Relaxed structures: Cr(110) on TaN(001) (rock salt structure)

The metal film is strained to fit the substrate, and the learned potential PET-MAD placed it. DFT then relaxed the substrate's upper half and the film's two nearest planes, with the rest of the film rigid.

The substrate's slab alone (24 N and 24 Ta atoms), relaxed in r2SCAN+rVV10:
48
Lattice="3.1021 6.2042 0 -6.2042 6.2042 0 0 0 26.5302" pbc="T T F"
N -1.56 1.561 5.5
N -4.662 4.663 5.5
N -1.56 4.663 5.5
N 1.542 4.663 5.5
N -4.662 7.765 5.5
N -1.56 7.765 5.5
Ta -0.009 0.008 5.83
Ta -3.111 3.111 5.83
Ta -0.009 3.111 5.83
Ta -3.111 6.213 5.83
Ta -0.009 6.213 5.83
Ta -3.111 9.315 5.83
N 0 0 7.877
Ta -1.551 1.551 7.877
N -3.102 3.102 7.877
N 0 3.102 7.877
Ta -4.653 4.653 7.877
Ta -1.551 4.653 7.877
Ta 1.551 4.653 7.877
N -3.102 6.204 7.877
N 0 6.204 7.877
Ta -4.653 7.755 7.877
Ta -1.551 7.755 7.877
N -3.102 9.306 7.877
N 1.635 4.577 10.037
N 1.677 7.625 10.041
N -1.48 7.67 10.038
N -1.429 10.721 10.044
Ta -0.139 3.221 10.146
N -1.712 4.814 10.053
Ta -3.25 6.314 10.145
N -4.805 7.926 10.052
Ta -2.975 3.025 10.185
Ta -6.06 6.133 10.178
Ta 0.046 6.12 10.188
Ta -3.055 9.228 10.194
Ta -1.498 4.633 12.125
Ta 1.572 4.686 12.122
Ta -4.607 7.733 12.124
Ta 1.491 7.725 12.125
Ta -1.526 7.788 12.124
Ta -1.598 10.825 12.127
N 0.022 3.064 12.388
N -3.08 6.171 12.382
N 0.008 0.032 12.474
N -3.091 3.139 12.49
N -0.027 6.198 12.529
N -3.12 9.305 12.521

The substrate's slab alone (24 N and 24 Ta atoms), relaxed in r2SCAN+rVV10:
48
Lattice="3.1021 6.2042 0 -6.2042 6.2042 0 0 0 26.5302" pbc="T T F"
N -1.56 1.561 5.5
N -4.662 4.663 5.5
N -1.56 4.663 5.5
N 1.542 4.663 5.5
N -4.662 7.765 5.5
N -1.56 7.765 5.5
Ta -0.009 0.008 5.83
Ta -3.111 3.111 5.83
Ta -0.009 3.111 5.83
Ta -3.111 6.213 5.83
Ta -0.009 6.213 5.83
Ta -3.111 9.315 5.83
N 0 0 7.877
Ta -1.551 1.551 7.877
N -3.102 3.102 7.877
N 0 3.102 7.877
Ta -4.653 4.653 7.877
Ta -1.551 4.653 7.877
Ta 1.551 4.653 7.877
N -3.102 6.204 7.877
N 0 6.204 7.877
Ta -4.653 7.755 7.877
Ta -1.551 7.755 7.877
N -3.102 9.306 7.877
N -1.52 1.578 10.06
N -4.622 4.68 10.06
N -1.519 4.68 10.06
N 1.583 4.68 10.06
N -4.622 7.782 10.06
N -1.52 7.782 10.06
Ta -3.076 3.125 10.233
Ta 0.026 3.125 10.233
Ta -6.178 6.227 10.233
Ta -3.076 6.227 10.233
Ta 0.026 6.227 10.233
Ta -3.076 9.329 10.233
Ta -1.57 4.637 12.174
Ta 1.532 4.637 12.174
Ta -4.672 7.739 12.174
Ta -1.569 7.739 12.174
Ta 1.533 7.739 12.174
Ta -1.57 10.841 12.174
N -0.016 3.088 12.543
N -3.118 6.19 12.543
N -0.016 6.19 12.543
N 3.086 6.19 12.543
N -3.118 9.292 12.543
N -0.016 9.292 12.543

The strained film alone (40 Cr atoms), relaxed in r2SCAN+rVV10:
40
Lattice="3.1021 6.2042 0 -6.2042 6.2042 0 0 0 26.5302" pbc="T T F"
Cr -0.278 1.356 14.681
Cr -2.449 2.597 14.681
Cr 0.032 3.838 14.681
Cr -2.139 5.079 14.681
Cr 2.514 5.079 14.681
Cr -4.311 6.319 14.681
Cr 0.343 6.32 14.681
Cr -1.829 7.56 14.681
Cr -4 8.801 14.681
Cr -1.519 10.042 14.681
Cr 0.963 1.977 16.784
Cr -1.209 3.217 16.784
Cr -3.38 4.458 16.784
Cr 1.273 4.458 16.784
Cr -5.552 5.699 16.784
Cr -0.898 5.699 16.784
Cr -3.07 6.94 16.784
Cr 1.583 6.94 16.784
Cr -0.588 8.181 16.784
Cr -2.76 9.422 16.784
Cr -0.278 1.356 18.886
Cr -2.45 2.597 18.886
Cr 0.032 3.838 18.886
Cr -2.139 5.079 18.886
Cr 2.514 5.079 18.886
Cr -4.311 6.32 18.886
Cr 0.342 6.32 18.886
Cr -1.829 7.56 18.886
Cr -4.001 8.801 18.886
Cr -1.519 10.042 18.886
Cr 0.963 1.977 20.969
Cr -1.209 3.217 20.969
Cr -3.38 4.458 20.969
Cr 1.273 4.458 20.969
Cr -5.552 5.699 20.969
Cr -0.898 5.699 20.969
Cr -3.07 6.94 20.969
Cr 1.583 6.94 20.969
Cr -0.588 8.181 20.969
Cr -2.76 9.422 20.969
